Relaxed surfaces of Sr7Ru12O40 (C2/m)

Miller indices refer to the conventional cell with roughly a = 5.2 Å, b = 9.0 Å, c = 35.3 Å, beta = 85.9°. A slab's termination, or an adsorbate's site, needn't be the most stable one. Unless it was free, the lattice is the bulk crystal's, which may come from another functional.

A (113) slab (120 O, 36 Ru and 21 Sr atoms, net moment 2.3 μB), relaxed in r2SCAN with the first 98 atoms held:
177
Lattice="5.2141 0 0 -1.3422 37.0932 0 0 0 31.0061" pbc="T T F"
O -0.353 25.038 11.972
O 1.904 30.579 11.973
O -0.342 36.115 11.985
O 1.628 2.364 12.064
O 4.595 7.9 12.076
Ru 1.276 35.051 12.117
O -0.418 19.931 12.331
O 0.994 15.75 12.51
Ru 1.272 24.103 12.48
Sr 2.623 6.396 12.555
O 2.887 23.02 12.61
O 0.639 28.576 12.627
O 2.894 34.111 12.636
O 0.651 4.893 13.033
O 3.618 10.428 13.045
Ru 2.627 14.838 12.996
O 0.742 20.136 12.965
O 2.268 36.452 13.025
O 4.241 13.767 13.122
Sr 3.882 27.071 13.106
Ru 0.023 9.364 13.178
Ru 3.886 35.512 13.543
Sr 0.045 17.799 13.585
O 1.904 25.571 13.581
O -0.337 31.104 13.597
O 4.6 2.89 13.688
O 1.641 8.424 13.697
Ru 1.281 30.04 13.73
O 0.29 34.447 13.676
O 1.015 10.766 14.085
O 3.261 16.318 14.095
Sr 2.628 1.386 14.167
O 0.653 23.547 14.239
O 2.899 29.099 14.249
Ru 2.633 9.825 14.604
O 2.273 31.441 14.637
O -0.687 36.976 14.645
O 3.623 5.418 14.658
O 4.251 8.761 14.736
Sr 3.869 22.066 14.749
Ru 0.027 4.353 14.79
O 2.01 14.294 14.752
Sr 0.032 12.794 15.227
O -0.327 26.098 15.211
Ru 3.891 30.501 15.156
O 1.645 3.414 15.309
Ru 1.286 25.027 15.337
O 0.295 29.437 15.288
O 3.263 34.973 15.3
O 3.171 19.73 15.369
O 1.019 5.755 15.697
O 3.274 11.289 15.706
O 1.026 16.845 15.723
O 2.919 24.116 15.824
Sr 1.29 33.469 15.779
Ru 2.642 15.763 15.853
O 4.332 19.935 16.003
Ru 2.637 4.815 16.216
O 3.628 0.408 16.27
O 4.255 3.75 16.349
O 2.274 26.424 16.257
O -0.682 31.965 16.258
O 2.009 9.286 16.361
O 4.267 14.827 16.362
Ru -1.31 36.437 16.402
O 2.209 21.317 16.616
Sr 0.037 7.782 16.84
O 3.622 17.136 16.795
Ru 3.899 25.489 16.765
O 0.301 24.406 16.895
O 3.267 29.963 16.912
O 0.308 35.497 16.921
O 3.37 21.522 17.25
O 1.024 0.745 17.309
O 3.278 6.279 17.318
O 1.032 11.814 17.33
Ru 0.041 16.224 17.281
O 1.654 15.153 17.407
Sr 1.295 28.457 17.391
Ru 2.65 10.75 17.463
Ru 1.3 36.898 17.828
Sr 2.673 19.185 17.869
O -0.683 26.957 17.866
O 2.29 32.49 17.882
O 2.014 4.276 17.973
O 4.268 9.81 17.982
Ru 3.909 31.426 18.014
O 2.918 35.833 17.96
O 3.642 12.152 18.37
O 0.674 17.704 18.38
Sr 0.041 2.772 18.452
O 3.281 24.933 18.524
O 0.312 30.486 18.534
O 3.283 1.269 18.93
O 1.037 6.804 18.943
Ru 0.046 11.211 18.889
O 1.664 10.147 19.021
O 4.637 15.68 19.037
O 2.363 34.991 7.636
O 0.206 33.111 8.079
Ru 3.778 33.971 8.286
O -0.266 35.334 8.81
O 2.402 1.85 9.228
Ru 1.376 34.236 9.179
O 2.363 29.515 9.294
O 2.822 32.898 9.451
O 0.232 27.687 9.889
Ru 3.998 28.858 9.902
O 3.417 22.186 9.976
Sr 0.048 0.127 10.057
O -0.221 30.392 10.223
O -0.059 13.354 10.264
O 1.008 4.078 10.437
O 2.029 35.615 10.386
Ru 2.546 2.923 10.567
Sr 1.502 20.789 10.729
Ru 1.191 29.139 10.831
O 0.585 33.695 10.905
O 0.73 18.38 11.016
O 2.312 24.642 10.951
O 4.273 2.002 11.127
Ru 3.836 23.547 11.089
O 2.836 28.039 11.091
O 3.583 4.379 11.202
Sr 2.544 11.445 11.254
O 3.66 15.519 11.532
O 0.335 22.728 11.502
Ru -0.032 14.387 11.626
Sr 3.891 32.143 11.642
O 0.606 10.196 11.652
O 1.804 18.562 11.752
Ru -0.028 3.477 11.896
O 1.703 13.416 12.171
Sr 1.421 23.359 18.879
O -0.343 32.783 19.02
Ru 2.693 5.69 19.11
O 0.819 20.845 19.138
O 0.672 36.109 19.328
Sr 2.617 14.175 19.434
Ru 4.1 26.294 19.642
O 2.494 27.566 19.565
O 2.942 30.828 19.594
Ru 1.292 31.89 19.643
O 4.296 4.787 19.805
Sr 3.893 34.776 19.762
O 3.608 7.165 19.877
O 3.737 18.352 20.044
O 1.832 21.089 19.995
O 0.509 25.445 20.047
O 0.739 12.564 20.111
Ru 0.153 17.073 20.164
O -0.56 22.583 20.297
Ru 0.119 6.242 20.438
O 1.87 33.398 20.362
O 1.658 5.088 20.569
O 4.51 10.64 20.622
O 1.743 16.197 20.644
O -0.162 27.7 20.595
Sr 2.613 9.034 20.943
Ru 1.552 26.889 21.02
O 1.063 18.469 21.145
O 0.736 30.992 21.07
O 0.417 22.717 21.186
O 3.075 25.772 21.178
Sr 3.818 29.562 21.333
Sr -0.394 20.372 21.363
Ru 2.789 17.697 21.539
O 3.717 13.348 21.572
O 4.301 16.582 21.674
O 0.264 7.312 21.781
Ru -0.052 12.01 21.832
O 1.588 10.91 22.206
O 1.954 28.149 22.234
Ru 2.763 12.266 22.73
O 3.195 19.035 22.653
O 1.123 13.14 22.926
O 4.182 11.251 23.379

A (021) slab (120 O, 36 Ru and 21 Sr atoms, net moment 2.4 μB), relaxed in r2SCAN with the first 59 atoms held:
177
Lattice="5.1933 0 0 -0.1818 35.5812 0 0 0 28.5867" pbc="T T F"
Ru 2.583 8.022 12.206
O 3.048 31.926 12.185
O 4.199 9.094 12.279
Sr 5.021 30.361 12.385
O 0.967 7.004 12.547
O 1.801 28.796 12.586
O 1.583 14.47 12.689
Ru 2.592 2.801 12.875
O 4.208 3.873 12.948
O 3.057 26.704 12.854
O 3.554 12.359 12.958
Ru -0.028 13.436 13.035
Sr 5.031 25.139 13.054
O 0.976 1.783 13.216
O 2.838 18.551 13.224
O 1.804 23.566 13.256
O 1.602 9.233 13.365
O 4.77 17.434 13.367
O 3.098 21.52 13.518
Ru 2.42 33.162 13.544
O 3.563 7.143 13.632
O 4.036 34.234 13.617
Ru -0.014 8.214 13.706
Sr 5.005 19.913 13.724
O 0.804 32.144 13.885
O 1.611 4.012 14.033
Sr 2.603 16.242 14.194
Ru 2.429 27.941 14.212
O 3.573 1.922 14.301
O 4.045 29.013 14.286
Ru -0.005 2.993 14.374
O 4.51 14.636 14.4
O 2.838 18.721 14.551
O 0.813 26.923 14.553
O 0.611 12.59 14.662
O 4.77 17.604 14.694
O 1.439 34.373 14.702
Sr 2.577 11.017 14.864
Ru 2.443 22.72 14.883
O 4.054 23.796 14.96
O 3.4 32.283 14.97
Ru 5.016 33.354 15.043
O 4.551 9.452 15.064
O 0.832 21.685 15.229
O 0.614 7.36 15.332
O 1.448 29.152 15.371
Sr 2.587 5.795 15.533
O 3.41 27.062 15.639
O 4.56 4.23 15.733
Ru 5.026 28.133 15.712
O 0.624 2.139 16.001
Ru -0.028 13.819 16.024
O 1.458 23.934 16.033
O 1.583 14.907 16.097
Sr 2.597 0.575 16.201
O 3.429 21.823 16.305
O 3.554 12.796 16.37
Ru 5.04 22.911 16.379
O 4.388 34.591 16.402
O 0.112 31.872 7.538
O 1.707 12.133 7.584
O 1.55 8.672 7.743
O 3.681 6.755 7.891
O 4.036 14.059 8.039
Ru 0.132 7.576 8.224
Sr 2.203 30.089 8.23
O 4.453 28.846 8.342
O 1.491 3.047 8.376
O 0.4 26.352 8.38
O 3.612 1.183 8.627
Ru 2.749 13.023 8.567
Ru 5.05 2.313 8.894
Sr 2.146 24.785 8.948
O 4.158 8.826 8.977
O 4.419 23.45 8.957
Ru -0.035 32.579 9.108
O 1.08 6.316 9.192
Ru 2.52 7.685 9.163
O 5.091 18.106 9.213
O 1.537 33.696 9.188
O 0.44 20.984 9.262
O 2.115 16.907 9.419
O 4.081 3.777 9.497
Ru 4.998 27.601 9.502
O 3.471 31.549 9.512
Ru 2.654 2.439 9.834
Sr 5.082 15.66 9.767
O 1.492 28.581 9.832
O 1.018 1.299 9.928
O 1.82 13.99 9.882
O 3.39 26.536 9.864
O 3.258 12.057 10.115
O 4.148 33.842 10.082
Ru 4.94 22.302 10.186
Sr 1.936 19.3 10.289
O 0.926 31.625 10.367
Sr -0.023 10.452 10.548
O 4.875 18.08 10.532
O 1.422 23.284 10.548
Ru 2.524 32.853 10.533
O 1.865 8.851 10.58
O 3.348 21.229 10.581
O 1.951 16.814 10.744
O 3.286 6.881 10.79
O 0.854 26.513 11.017
O 4.134 28.514 11.006
O 1.898 3.6 11.233
Sr -0.015 5.243 11.211
Ru 2.425 27.578 11.213
O 3.317 1.64 11.478
Ru 2.559 13.247 11.561
O 4.176 14.344 11.623
O 4.119 23.256 11.664
O 0.867 21.169 11.823
Sr -0.174 35.567 11.794
O 0.955 12.205 11.912
Ru 2.395 22.314 11.899
O 1.82 34.038 11.924
Ru 0.028 8.618 16.694
O 1.676 9.617 16.731
O 0.415 32.469 16.662
Sr 2.418 30.947 16.774
O 3.586 7.649 17.03
O 4.18 15.065 17.146
O 4.304 29.294 17.108
O 0.259 19.028 17.191
Ru 0.001 3.371 17.363
O 0.958 12.906 17.422
Sr 2.439 25.678 17.39
O 0.53 27.337 17.355
O 1.6 4.395 17.457
Ru 2.569 14.007 17.502
O 3.495 2.423 17.625
O 4.34 24.046 17.797
O 4.281 9.836 17.879
O 2.401 17.79 17.912
Sr 2.387 20.364 17.98
O 0.622 22.128 17.968
Ru 4.87 33.633 18.03
O 0.994 7.799 18.169
O 1.306 34.851 18.16
O 3.274 32.691 18.349
Ru 2.637 8.861 18.361
Sr 0.023 16.856 18.495
O -0.003 19.365 18.46
O 4.229 4.484 18.636
O 1.408 29.643 18.659
O 0.936 2.437 18.792
Ru 4.966 28.499 18.75
O 1.824 15.132 18.945
Ru 2.604 3.459 19.057
Sr 0.003 11.564 19.122
O 3.538 27.163 19.09
O 3.334 13.268 19.196
O 2.165 18.113 19.19
O 3.937 34.864 19.22
O 2.087 10.279 19.313
Ru -0.085 23.197 19.411
O 1.361 24.569 19.415
O 3.465 22.046 19.526
O 0.701 32.87 19.453
Ru 2.229 33.971 19.517
Sr 0.034 6.308 19.649
O 3.221 7.803 19.675
Ru 2.569 28.627 19.689
O 2.003 4.815 20.033
O 4.008 29.756 19.959
O 0.937 27.892 20.21
O 3.162 2.318 20.296
Ru 2.302 23.267 20.331
Sr 0.135 0.93 20.382
Ru 2.857 14.623 20.426
O 4.136 15.774 20.59
O 3.944 24.076 20.71
O 0.888 22.161 20.796
O 1.834 34.991 20.94
O 1.935 13.974 21.688
